Relaxed crystal structures

IrAs2 (P21/c), relaxed in HSEsol:
{"group": "P2_1/c", "cell": {"a": 6.013, "b": 6.036, "c": 6.121, "beta": 113.15}, "sites": [["Ir", "4e", 0.2272, 0.0001, 0.2069], ["As", "4e", 0.1621, 0.1292, 0.8142], ["As", "4e", 0.345, 0.6259, 0.1248]]}
